Relaxed structures from a DFT study of these cases:
- bis(tert-butylimido)bis(dimethylamido)molybdenum adsorbed on AlN(0001), with NH2 on three in four of the top Al atoms and NH3 on the rest
- the reaction N-H* + Mo(NtBu)2(NMe2)2 → N-Mo(NtBu)2(NMe2)* + HNMe2 (Mo(NtBu)2(NMe2)2 = bis(tert-butylimido)bis(dimethylamido)molybdenum) on AlN(0001), with NH2 on three in four of the top Al atoms and NH3 on the rest
- the reaction N-H* + Mo(NtBu)2(NMe2)2 → N-Mo(NtBu)(NHtBu)(NMe2)2* (Mo(NtBu)2(NMe2)2 = bis(tert-butylimido)bis(dimethylamido)molybdenum) on AlN(0001), with NH2 on three in four of the top Al atoms and NH3 on the rest

They can include metastable forms and reference structures, such as a clean host or a free molecule. Learned potentials proposed many of the starting structures, and made any amorphous part.

A slab (Al48H36N60), relaxed in r2SCAN+rVV10 with the first 57 atoms held:
144
Lattice="10.7517 0 0 -5.3759 9.3113 0 0 0 35" pbc="T T F"
H 1.787 0.009 6
H -0.886 1.552 6
H 1.786 3.095 6
H 7.163 3.113 6
H 4.49 4.656 6
H 1.787 6.216 6
H 7.163 6.199 6
H -0.885 7.759 6
H 1.787 9.303 6
N 7.169 0.002 7.022
N 4.48 1.552 7.023
N 9.854 1.552 7.022
N 1.793 3.106 7.022
N 7.169 3.103 7.022
N -0.896 4.656 7.023
N 4.478 4.656 7.022
N -3.583 6.209 7.023
N 1.793 6.206 7.022
N -0.897 7.76 7.023
N 4.48 7.759 7.023
N -3.583 9.31 7.023
Al 3.621 0.063 7.587
Al 0.896 1.552 7.617
Al 6.199 1.552 7.587
Al 3.62 3.04 7.587
Al -1.755 3.167 7.587
Al 0.823 4.656 7.587
Al 6.272 4.656 7.617
Al -1.755 6.144 7.587
Al 3.62 6.271 7.587
Al 0.896 7.76 7.617
Al 6.199 7.759 7.587
Al 3.621 9.248 7.587
N 3.584 0 9.482
N 8.96 0 9.482
N 0.896 1.552 9.482
N 6.272 1.552 9.482
N -1.792 3.104 9.482
N 3.584 3.104 9.482
N 0.896 4.656 9.482
N 6.272 4.656 9.482
N -1.792 6.208 9.482
N 3.584 6.208 9.482
N -4.48 7.759 9.482
N 0.896 7.759 9.482
Al 1.792 0 10.07
Al 7.168 0 10.07
Al -0.896 1.552 10.07
Al 4.48 1.552 10.07
Al 1.792 3.104 10.07
Al 7.168 3.104 10.07
Al -0.896 4.656 10.07
Al 4.48 4.656 10.07
Al -3.584 6.208 10.07
Al 1.792 6.208 10.07
Al -0.896 7.759 10.07
Al 4.48 7.759 10.07
N 1.789 0.003 11.949
N -0.891 1.553 11.949
N 1.791 3.099 11.949
N 1.789 6.21 11.949
N -0.892 7.761 11.948
N 1.792 9.308 11.949
N 4.481 1.553 11.957
N 7.168 3.11 11.951
N -0.898 4.656 11.957
N 4.485 4.653 11.951
N 7.163 6.205 11.951
N 4.48 7.758 11.957
Al 8.96 0.005 12.561
Al 0.896 1.552 12.582
Al 6.28 1.553 12.56
Al 3.58 3.107 12.566
Al 8.959 3.099 12.566
Al 0.9 4.653 12.561
Al 6.272 4.656 12.585
Al -1.797 6.214 12.561
Al 3.581 6.2 12.561
Al -4.475 7.761 12.566
Al 0.896 7.76 12.577
Al -1.796 9.309 12.561
N 3.576 0.001 14.44
N 8.965 0.007 14.441
N 6.284 1.554 14.44
N 0.899 4.649 14.44
N -1.8 6.218 14.44
N 3.579 6.195 14.44
N 0.896 1.552 14.458
N -1.789 3.102 14.451
N 3.581 3.103 14.451
N 6.272 4.656 14.468
N -4.48 7.763 14.451
N 0.896 7.76 14.453
Al 4.487 1.547 14.973
Al -0.895 4.665 14.973
Al 4.471 7.756 14.973
Al 1.785 0.002 15.085
Al -0.89 1.558 15.086
Al 1.794 3.096 15.085
Al 7.175 3.108 15.081
Al 4.48 4.647 15.081
Al 1.786 6.209 15.072
Al 7.16 6.211 15.081
Al -0.892 7.764 15.072
Al 1.794 9.306 15.071
N 7.128 0.026 16.932
N 4.589 1.534 16.914
N 9.832 1.55 16.932
N 1.796 3.128 16.931
N 7.253 3.188 16.941
N 4.509 4.54 16.941
N -0.937 4.759 16.913
N 1.831 6.234 16.932
N 7.051 6.239 16.941
N -0.896 7.713 16.933
N 4.407 7.671 16.914
N -3.558 9.291 16.932
H 5.474 1.057 17.181
H 4.592 2.517 17.232
H -1.791 4.272 17.23
H -0.966 5.764 17.182
H 3.551 7.142 17.179
H 5.257 7.176 17.232
H 7.962 0.505 17.269
H 3.799 1.028 17.312
H 6.38 3.532 17.331
H -0.105 4.326 17.313
H 5.239 5.125 17.336
H 1.831 5.273 17.273
H 7.189 5.313 17.334
H 0.998 6.64 17.344
H -1.728 8.194 17.271
H -0.128 8.231 17.346
H 1.815 8.413 17.346
H 4.362 8.607 17.315
H 1.772 0.859 17.425
H -0.154 1.132 17.438
H 7.382 2.289 17.391
H 1.052 2.658 17.425
H 3.664 4.87 17.392
H -2.993 6.805 17.394
H 9.361 2.224 17.515
H 2.614 3.196 17.516
H -3.923 8.553 17.513

A slab (Al48C10H59MoN63), relaxed in r2SCAN+rVV10 with the first 57 atoms held:
181
Lattice="10.7517 0 0 -5.3759 9.3113 0 0 0 35" pbc="T T F"
H 1.787 0.009 6
H -0.886 1.552 6
H 1.786 3.095 6
H 7.163 3.113 6
H 4.49 4.656 6
H 1.787 6.216 6
H 7.163 6.199 6
H -0.885 7.759 6
H 1.787 9.303 6
N 7.169 0.002 7.022
N 4.48 1.552 7.023
N 9.854 1.552 7.022
N 1.793 3.106 7.022
N 7.169 3.103 7.022
N -0.896 4.656 7.023
N 4.478 4.656 7.022
N -3.583 6.209 7.023
N 1.793 6.206 7.022
N -0.897 7.76 7.023
N 4.48 7.759 7.023
N -3.583 9.31 7.023
Al 3.621 0.063 7.587
Al 0.896 1.552 7.617
Al 6.199 1.552 7.587
Al 3.62 3.04 7.587
Al -1.755 3.167 7.587
Al 0.823 4.656 7.587
Al 6.272 4.656 7.617
Al -1.755 6.144 7.587
Al 3.62 6.271 7.587
Al 0.896 7.76 7.617
Al 6.199 7.759 7.587
Al 3.621 9.248 7.587
N 3.584 0 9.482
N 8.96 0 9.482
N 0.896 1.552 9.482
N 6.272 1.552 9.482
N -1.792 3.104 9.482
N 3.584 3.104 9.482
N 0.896 4.656 9.482
N 6.272 4.656 9.482
N -1.792 6.208 9.482
N 3.584 6.208 9.482
N -4.48 7.759 9.482
N 0.896 7.759 9.482
Al 1.792 0 10.07
Al 7.168 0 10.07
Al -0.896 1.552 10.07
Al 4.48 1.552 10.07
Al 1.792 3.104 10.07
Al 7.168 3.104 10.07
Al -0.896 4.656 10.07
Al 4.48 4.656 10.07
Al -3.584 6.208 10.07
Al 1.792 6.208 10.07
Al -0.896 7.759 10.07
Al 4.48 7.759 10.07
N 1.786 0.008 11.949
N 1.787 3.098 11.949
N 4.484 4.654 11.948
N 1.792 6.212 11.946
N 7.163 6.202 11.944
N -0.889 7.759 11.943
N 7.17 -0.001 11.956
N -0.893 1.551 11.955
N 4.481 1.554 11.954
N 7.171 3.107 11.955
N -0.897 4.65 11.959
N 4.477 7.762 11.959
Al -1.796 6.212 12.548
Al -1.795 9.307 12.549
Al 8.961 0.008 12.582
Al 0.89 1.555 12.59
Al 6.277 1.554 12.564
Al 3.577 3.109 12.56
Al 8.961 3.092 12.581
Al 0.903 4.658 12.557
Al 6.27 4.654 12.58
Al 3.583 6.202 12.562
Al -4.476 7.758 12.554
Al 0.899 7.76 12.577
N 6.268 1.559 14.448
N 3.572 3.107 14.44
N 0.906 4.664 14.432
N -1.797 6.215 14.419
N 3.587 6.198 14.442
N -4.474 7.755 14.428
N -1.797 9.305 14.421
N 8.966 0.008 14.477
N 0.889 1.559 14.478
N -1.784 3.089 14.477
N 6.269 4.654 14.458
N 0.901 7.762 14.454
Al 4.467 1.546 14.965
Al -0.894 4.669 14.961
Al 4.491 7.751 14.983
Al 7.155 0.007 15.075
Al 1.784 3.11 15.081
Al 7.166 3.111 15.087
Al 4.482 4.645 15.076
Al -3.581 6.208 15.065
Al 1.798 6.217 15.071
Al -0.897 7.757 15.056
Al -3.585 9.309 15.056
Al -0.875 1.552 15.154
N 7.046 0.012 16.916
N 4.368 1.539 16.902
N 1.691 3.174 16.936
N 7.22 3.205 16.925
N 4.487 4.523 16.942
N -0.828 4.76 16.875
N 7.113 6.195 16.927
N 1.879 6.278 16.937
N 4.533 7.632 16.921
N -0.873 7.699 16.918
N -3.518 9.296 16.902
H 8.866 0.903 17.04
N 9.754 1.433 17.042
H -0.806 5.762 17.149
H 3.482 1.058 17.164
H 4.381 2.523 17.22
H 0.031 4.275 17.184
H 7.192 5.213 17.205
H 5.376 7.085 17.187
H 3.667 7.153 17.225
H -0.069 8.255 17.212
H 5.156 1.021 17.29
H -1.635 4.313 17.309
H 5.312 4.952 17.349
H 1.824 5.345 17.338
H 1.074 6.751 17.336
H -1.666 8.18 17.331
H -3.622 8.369 17.301
H 4.593 8.556 17.349
H 1.128 0.517 17.361
H 1.411 2.323 17.406
H 7.918 2.642 17.39
H 2.543 3.455 17.407
H 3.72 5.021 17.379
H -2.847 6.637 17.382
H 7.11 0.839 17.491
H 6.385 3.234 17.493
H 2.021 8.544 17.458
Mo -0.874 1.713 19.015
H -2.634 8.8 19.236
H 0.8 8.764 19.339
H 3.265 1.932 19.466
H 0.849 4.127 19.515
H -0.3 5.474 19.534
N -1.17 3.556 19.649
H -2.69 5.017 19.556
H 2.911 7.44 19.624
N 8.535 0.814 19.705
N 0.702 1.279 19.665
H 7.506 3.373 19.917
C -0.087 4.477 19.946
C 8.307 4.088 20.093
H 5.948 0.967 20.228
H -3.946 8.065 20.171
C -3.121 8.78 20.21
C 0.967 9.262 20.295
C 2.885 1.879 20.488
C 1.739 0.864 20.579
C 3.04 7.878 20.617
C 2.459 9.296 20.657
H 2.542 2.873 20.781
H 4.105 7.899 20.853
H 0.041 4.592 21.033
H -2.399 8.441 20.956
H 3.704 1.584 21.15
H 0.406 8.724 21.063
H -2.414 4.329 21.166
H 2.531 7.237 21.342
C 1.182 0.841 22.006
H 0.413 0.073 22.096
C 7.997 0.595 22.054
H 7.58 1.604 22.073
H 9.05 0.656 22.324
H 0.74 1.807 22.257
H 1.976 0.619 22.723
H 2.099 9.299 22.798

A slab (Al48C10H59MoN63), relaxed in r2SCAN+rVV10 with the first 57 atoms held:
181
Lattice="10.7517 0 0 -5.3759 9.3113 0 0 0 35" pbc="T T F"
H 1.787 0.009 6
H -0.886 1.552 6
H 1.786 3.095 6
H 7.163 3.113 6
H 4.49 4.656 6
H 1.787 6.216 6
H 7.163 6.199 6
H -0.885 7.759 6
H 1.787 9.303 6
N 7.169 0.002 7.022
N 4.48 1.552 7.023
N 9.854 1.552 7.022
N 1.793 3.106 7.022
N 7.169 3.103 7.022
N -0.896 4.656 7.023
N 4.478 4.656 7.022
N -3.583 6.209 7.023
N 1.793 6.206 7.022
N -0.897 7.76 7.023
N 4.48 7.759 7.023
N -3.583 9.31 7.023
Al 3.621 0.063 7.587
Al 0.896 1.552 7.617
Al 6.199 1.552 7.587
Al 3.62 3.04 7.587
Al -1.755 3.167 7.587
Al 0.823 4.656 7.587
Al 6.272 4.656 7.617
Al -1.755 6.144 7.587
Al 3.62 6.271 7.587
Al 0.896 7.76 7.617
Al 6.199 7.759 7.587
Al 3.621 9.248 7.587
N 3.584 0 9.482
N 8.96 0 9.482
N 0.896 1.552 9.482
N 6.272 1.552 9.482
N -1.792 3.104 9.482
N 3.584 3.104 9.482
N 0.896 4.656 9.482
N 6.272 4.656 9.482
N -1.792 6.208 9.482
N 3.584 6.208 9.482
N -4.48 7.759 9.482
N 0.896 7.759 9.482
Al 1.792 0 10.07
Al 7.168 0 10.07
Al -0.896 1.552 10.07
Al 4.48 1.552 10.07
Al 1.792 3.104 10.07
Al 7.168 3.104 10.07
Al -0.896 4.656 10.07
Al 4.48 4.656 10.07
Al -3.584 6.208 10.07
Al 1.792 6.208 10.07
Al -0.896 7.759 10.07
Al 4.48 7.759 10.07
N 1.786 0.008 11.949
N 1.786 3.098 11.949
N 4.484 4.655 11.946
N 1.792 6.212 11.946
N 7.164 6.203 11.945
N -0.889 7.759 11.943
N -0.893 1.551 11.956
N 4.481 1.554 11.954
N 7.171 3.108 11.955
N -0.898 4.65 11.959
N 4.477 7.763 11.959
N 1.795 9.31 11.955
Al -1.795 9.306 12.55
Al 8.961 0.008 12.582
Al 0.89 1.554 12.592
Al 6.278 1.554 12.562
Al 3.577 3.11 12.557
Al 8.961 3.093 12.582
Al 0.903 4.657 12.557
Al 6.271 4.655 12.58
Al -1.795 6.212 12.551
Al 3.583 6.202 12.56
Al -4.475 7.759 12.556
Al 0.898 7.76 12.577
N 6.27 1.559 14.445
N 3.572 3.11 14.435
N 0.905 4.663 14.431
N -1.796 6.215 14.423
N 3.588 6.199 14.439
N -4.473 7.756 14.43
N -1.797 9.304 14.421
N 8.964 0.007 14.478
N 0.891 1.557 14.481
N -1.783 3.09 14.479
N 6.269 4.654 14.457
N 0.9 7.762 14.454
Al 4.468 1.549 14.955
Al -0.893 4.669 14.966
Al 4.491 7.75 14.982
Al 7.153 0.006 15.075
Al 1.786 3.111 15.08
Al 7.166 3.111 15.085
Al 4.482 4.646 15.075
Al -3.581 6.207 15.067
Al 1.798 6.217 15.066
Al -0.897 7.759 15.062
Al -3.583 9.307 15.065
Al -0.874 1.551 15.154
N 7.031 0.03 16.919
N 4.37 1.548 16.883
N 1.701 3.183 16.933
N 7.22 3.202 16.922
N 4.49 4.529 16.94
N -0.815 4.759 16.883
N 7.12 6.193 16.93
N 1.879 6.284 16.928
N 4.53 7.631 16.919
N -0.875 7.7 16.926
N -3.508 9.287 16.912
H 8.864 0.905 17.037
N 9.753 1.432 17.041
H 3.483 1.072 17.143
H 4.384 2.528 17.213
H 0.051 4.279 17.183
H 7.195 5.209 17.202
H -0.793 5.762 17.155
H 5.372 7.085 17.189
H 3.663 7.152 17.219
H -0.07 8.254 17.223
H 5.152 1.022 17.273
H -1.613 4.31 17.332
H 5.319 4.951 17.345
H 1.827 5.353 17.335
H 1.075 6.76 17.325
H -1.667 8.182 17.341
H -3.62 8.361 17.31
H 1.156 0.524 17.379
H 1.404 2.35 17.424
H 7.945 2.676 17.389
H 2.557 3.459 17.4
H 3.726 5.032 17.379
H -2.829 6.627 17.375
H 4.589 8.554 17.35
H 7.099 0.886 17.451
H 6.392 3.227 17.501
H 2.023 8.59 17.487
Mo -0.864 1.68 19.015
H 3.342 0.566 19.16
H 2.526 7.362 19.275
H 0.75 9.15 19.479
N 0.757 1.357 19.618
H 0.711 4.174 19.62
H 7.861 4.855 19.596
H -0.511 5.458 19.57
N 8.669 0.64 19.724
N -1.278 3.494 19.672
H -3.72 8.147 19.725
H 3.249 2.202 19.84
H 7.41 3.17 19.9
C -0.262 4.478 20.004
C 3.135 1.138 20.063
C 8.16 3.93 20.11
H 3.969 7.42 20.299
C 2.894 7.61 20.272
C 6.468 0.031 20.498
C 1.72 0.837 20.559
C 2.596 9.07 20.63
H 6.252 1.072 20.746
C -3.834 8.632 20.697
H 3.865 0.86 20.826
H 2.405 6.943 20.987
H -0.188 4.611 21.094
H -4.826 8.399 21.085
H 8.158 4.137 21.19
H 0.527 8.699 21.177
H -3.085 8.222 21.379
H 1.647 2.604 21.812
C 1.492 1.527 21.91
C 8.42 0.051 22.066
H 4.105 9.139 22.186
H 8.26 1.104 22.304
H 0.472 1.358 22.258
H 2.191 1.143 22.658
H 2.479 8.752 22.774

A slab (Al48C12H66MoN64), relaxed in r2SCAN+rVV10 with the first 57 atoms held:
191
Lattice="10.7517 0 0 -5.3759 9.3113 0 0 0 35" pbc="T T F"
H 1.787 0.009 6
H -0.886 1.552 6
H 1.786 3.095 6
H 7.163 3.113 6
H 4.49 4.656 6
H 1.787 6.216 6
H 7.163 6.199 6
H -0.885 7.759 6
H 1.787 9.303 6
N 7.169 0.002 7.022
N 4.48 1.552 7.023
N 9.854 1.552 7.022
N 1.793 3.106 7.022
N 7.169 3.103 7.022
N -0.896 4.656 7.023
N 4.478 4.656 7.022
N -3.583 6.209 7.023
N 1.793 6.206 7.022
N -0.897 7.76 7.023
N 4.48 7.759 7.023
N -3.583 9.31 7.023
Al 3.621 0.063 7.587
Al 0.896 1.552 7.617
Al 6.199 1.552 7.587
Al 3.62 3.04 7.587
Al -1.755 3.167 7.587
Al 0.823 4.656 7.587
Al 6.272 4.656 7.617
Al -1.755 6.144 7.587
Al 3.62 6.271 7.587
Al 0.896 7.76 7.617
Al 6.199 7.759 7.587
Al 3.621 9.248 7.587
N 3.584 0 9.482
N 8.96 0 9.482
N 0.896 1.552 9.482
N 6.272 1.552 9.482
N -1.792 3.104 9.482
N 3.584 3.104 9.482
N 0.896 4.656 9.482
N 6.272 4.656 9.482
N -1.792 6.208 9.482
N 3.584 6.208 9.482
N -4.48 7.759 9.482
N 0.896 7.759 9.482
Al 1.792 0 10.07
Al 7.168 0 10.07
Al -0.896 1.552 10.07
Al 4.48 1.552 10.07
Al 1.792 3.104 10.07
Al 7.168 3.104 10.07
Al -0.896 4.656 10.07
Al 4.48 4.656 10.07
Al -3.584 6.208 10.07
Al 1.792 6.208 10.07
Al -0.896 7.759 10.07
Al 4.48 7.759 10.07
N -0.888 1.551 11.943
N 1.791 6.212 11.946
N 7.161 6.206 11.942
N 1.799 0.006 11.953
N 7.159 0.008 11.952
N 4.48 1.552 11.958
N 1.796 3.101 11.955
N 7.163 3.101 11.953
N 4.48 4.644 11.958
N -0.893 4.655 11.952
N -0.895 7.763 11.954
N 4.48 7.762 11.951
Al 8.958 3.096 12.548
Al -1.801 6.209 12.55
Al 3.585 6.202 12.55
Al 3.591 0.008 12.585
Al 8.953 0.008 12.551
Al 0.899 1.553 12.578
Al 6.26 1.556 12.593
Al 3.584 3.089 12.593
Al 0.905 4.655 12.56
Al 6.275 4.655 12.572
Al -4.473 7.765 12.555
Al 0.898 7.764 12.569
N 8.949 0.01 14.426
N 8.963 3.095 14.422
N 0.904 4.662 14.445
N 6.28 4.657 14.443
N -1.81 6.199 14.423
N 3.595 6.204 14.425
N -4.477 7.773 14.433
N 0.906 7.765 14.44
N 3.6 0.003 14.478
N 0.895 1.553 14.453
N 6.25 1.563 14.496
N 3.581 3.073 14.494
Al 4.486 4.645 15.043
Al -0.898 4.653 14.958
Al -0.885 7.732 15.037
Al 4.479 7.769 14.954
Al 1.8 0.005 15.072
Al 7.164 0.004 15.072
Al -0.895 1.549 15.055
Al 1.778 3.102 15.094
Al 7.183 3.117 15.066
Al 1.808 6.222 15.051
Al 7.151 6.213 15.068
Al 4.466 1.534 15.157
N 7.119 0.046 16.94
N -0.843 1.489 16.922
N 1.645 3.162 16.949
N 7.313 3.25 16.932
N 4.575 4.581 16.865
N -0.934 4.659 16.893
N 1.944 6.343 16.888
N 6.984 6.321 16.911
N -0.808 7.558 16.866
N 4.48 7.876 16.892
N -3.475 9.276 16.913
H 5.544 1.064 17.249
N 4.628 1.578 17.241
H -0.009 2.015 17.194
H 4.852 2.587 17.211
H 6.49 3.788 17.196
H -0.132 4.126 17.244
H -1.82 4.191 17.179
H -0.889 5.654 17.183
H -3.522 7.264 17.22
H 3.594 7.469 17.216
H 4.53 8.879 17.161
H 2.752 0.384 17.269
H 7.944 0.475 17.346
H 5.155 5.285 17.31
H 2.609 5.728 17.332
H 5.281 7.346 17.255
H -1.715 7.749 17.272
H -0.186 8.233 17.293
H 1.776 8.393 17.268
H 1.13 0.374 17.423
H 9.15 1.997 17.365
H 7.204 2.357 17.402
H 1.89 4.053 17.359
H 1.082 6.364 17.416
H 2.127 2.446 17.479
H 3.843 4.269 17.482
H 7.458 5.649 17.499
H 5.447 3.675 18.817
H 3.689 5.987 19.023
H 0.45 7.255 19.047
H 0.16 0.773 19.159
H -2.887 8.205 19.194
H -1.758 6.856 19.344
H 6.073 5.776 19.438
Mo 4.302 1.456 19.493
N 4.741 3.421 19.502
N -0.897 8.766 19.579
H 0.658 3.184 19.65
H 2.521 4.834 19.686
C -2.013 7.848 19.733
H 1.209 8.716 19.694
C 0.35 8.055 19.785
C 3.396 5.442 19.92
N 2.669 1.516 20.05
C 0.438 0.495 20.175
H 7.023 2.722 20.226
H -4.533 8.796 20.178
C 4.556 4.564 20.42
C 5.821 5.432 20.446
C 0.776 2.897 20.697
H 3.114 6.18 20.678
H 10.279 0.496 20.78
C 1.419 1.506 20.787
H 0.361 7.576 20.775
H -2.265 7.729 20.799
H 6.674 4.887 20.851
N 5.623 1.356 21.002
C 6.861 2.094 21.099
H 5.656 6.316 21.068
H 7.701 1.386 21.163
H -0.212 2.865 21.164
H 1.373 3.651 21.207
H 3.347 3.465 21.844
C 4.231 4.099 21.84
H 6.913 2.724 22.002
H -0.797 9.19 22.064
C 5.431 0.545 22.182
C 1.699 1.122 22.244
H 2.091 0.105 22.298
H 5.051 3.533 22.278
H 0.946 9.255 22.412
H 4.035 4.968 22.472
H 2.425 1.795 22.699
H 0.773 1.165 22.821
H 5.241 1.185 23.059

A slab (Al48C12H66MoN64), relaxed in r2SCAN+rVV10 with the first 57 atoms held:
191
Lattice="10.7517 0 0 -5.3759 9.3113 0 0 0 35" pbc="T T F"
H 1.787 0.009 6
H -0.886 1.552 6
H 1.786 3.095 6
H 7.163 3.113 6
H 4.49 4.656 6
H 1.787 6.216 6
H 7.163 6.199 6
H -0.885 7.759 6
H 1.787 9.303 6
N 7.169 0.002 7.022
N 4.48 1.552 7.023
N 9.854 1.552 7.022
N 1.793 3.106 7.022
N 7.169 3.103 7.022
N -0.896 4.656 7.023
N 4.478 4.656 7.022
N -3.583 6.209 7.023
N 1.793 6.206 7.022
N -0.897 7.76 7.023
N 4.48 7.759 7.023
N -3.583 9.31 7.023
Al 3.621 0.063 7.587
Al 0.896 1.552 7.617
Al 6.199 1.552 7.587
Al 3.62 3.041 7.587
Al -1.755 3.167 7.587
Al 0.823 4.656 7.587
Al 6.272 4.656 7.617
Al -1.755 6.144 7.587
Al 3.62 6.271 7.587
Al 0.896 7.76 7.617
Al 6.199 7.759 7.587
Al 3.621 9.248 7.587
N 3.584 0 9.482
N 8.96 0 9.482
N 0.896 1.552 9.482
N 6.272 1.552 9.482
N -1.792 3.104 9.482
N 3.584 3.104 9.482
N 0.896 4.656 9.482
N 6.272 4.656 9.482
N -1.792 6.207 9.482
N 3.584 6.207 9.482
N -4.48 7.759 9.482
N 0.896 7.759 9.482
Al 1.792 0 10.07
Al 7.168 0 10.07
Al -0.896 1.552 10.07
Al 4.48 1.552 10.07
Al 1.792 3.104 10.07
Al 7.168 3.104 10.07
Al -0.896 4.656 10.07
Al 4.48 4.656 10.07
Al -3.584 6.207 10.07
Al 1.792 6.207 10.07
Al -0.896 7.759 10.07
Al 4.48 7.759 10.07
N 1.791 0.006 11.948
N -0.89 1.552 11.947
N 7.165 3.109 11.948
N 7.163 6.203 11.947
N -0.89 7.757 11.948
N 1.788 9.306 11.947
N 4.478 1.553 11.957
N 1.79 3.103 11.954
N -0.894 4.656 11.957
N 4.482 4.654 11.954
N 1.792 6.21 11.954
N 4.48 7.758 11.958
Al 8.956 0.006 12.555
Al 0.898 1.553 12.584
Al 6.278 1.552 12.556
Al 3.579 3.108 12.572
Al 8.957 3.099 12.556
Al 0.901 4.658 12.572
Al 6.27 4.657 12.584
Al -1.798 6.211 12.559
Al 3.583 6.201 12.57
Al -4.472 7.761 12.558
Al 0.897 7.758 12.584
Al -1.793 9.305 12.558
N 8.955 0.008 14.431
N 6.279 1.55 14.432
N 8.956 3.098 14.432
N -1.805 6.21 14.436
N -4.469 7.767 14.435
N -1.789 9.301 14.435
N 0.898 1.555 14.464
N 3.576 3.101 14.461
N 0.896 4.663 14.461
N 6.268 4.657 14.466
N 3.59 6.202 14.458
N 0.898 7.756 14.464
Al 4.487 1.543 14.973
Al -0.908 4.655 14.975
Al 4.486 7.771 14.964
Al 1.8 0.008 15.072
Al 7.169 0.003 15.077
Al 9.852 1.551 15.072
Al 1.78 3.106 15.095
Al 7.171 3.1 15.069
Al 4.483 4.645 15.093
Al 1.8 6.215 15.093
Al 7.157 6.211 15.077
Al -0.894 7.749 15.068
N 1.885 0.084 16.931
N 4.524 1.458 16.906
N 9.887 1.491 16.932
N 1.649 3.149 16.943
N 7.194 3.167 16.928
N 4.515 4.517 16.942
N -1.004 4.667 16.911
N 7.054 6.248 16.943
N 1.898 6.305 16.941
N -0.879 7.633 16.926
N 4.538 7.852 16.891
N 1.711 9.303 16.937
H 5.369 0.915 17.178
H 3.659 0.983 17.22
H -0.075 2.061 17.24
H 6.299 3.574 17.209
H -1.895 4.206 17.18
H -0.982 5.655 17.223
H 5.379 7.349 17.221
H 1.809 8.33 17.232
H 4.573 8.855 17.161
H 1.094 0.579 17.329
H 4.589 2.397 17.302
H -0.221 4.139 17.301
H 7.022 5.312 17.334
H 3.691 7.433 17.277
H -0.052 8.064 17.326
H 7.824 0.47 17.44
H 9.094 1.903 17.407
H 7.215 2.279 17.414
H 1.778 4.04 17.401
H 3.681 4.183 17.404
H 2.611 5.763 17.407
H -2.877 6.656 17.379
H -1.638 8.134 17.373
H -3.537 8.488 17.381
H 2.028 2.415 17.527
H 4.952 5.225 17.518
H 1.072 6.335 17.523
H 10.47 0.028 19.255
H 4.692 0.167 19.284
H 8.67 3.461 19.376
H 3.294 7.421 19.436
H 6.338 3.548 19.544
H 0.809 7.424 19.589
H -4.437 8.119 19.678
H -2.096 8.493 19.722
H 4.621 6.309 19.858
H -0.624 6.473 20.033
C 5.606 8.847 20.083
C -1.297 9.127 20.114
C 3.889 7.018 20.258
H -1.121 2.408 20.442
C 8.77 3.075 20.4
C 0.172 7.117 20.42
H 0.791 0.294 20.635
H 3.626 0.681 20.603
C 6.377 3.181 20.58
N 7.562 2.372 20.787
H 5.478 2.598 20.779
H 3.216 6.485 20.93
C 4.594 8.155 21.004
H -1.784 3.938 21.056
H 0.776 6.547 21.127
C -0.421 8.352 21.104
H 6.368 4.064 21.24
N 3.642 9.14 21.434
N 0.623 9.238 21.54
Mo 7.547 0.704 21.841
H 6.055 6.847 21.934
H -2.064 7.265 22.012
C 5.315 7.593 22.237
C -1.253 7.93 22.321
H 5.829 8.391 22.774
H -1.69 8.805 22.806
H 4.599 7.123 22.914
H -0.627 7.407 23.047
N 7.622 1.063 23.771
H 9.716 1.069 23.859
H 5.545 1.062 24.046
C 8.858 1.197 24.515
C 6.458 1.194 24.624
H 8.929 2.186 24.988
H 6.427 2.184 25.101
H 8.914 0.445 25.316
H 6.476 0.443 25.426
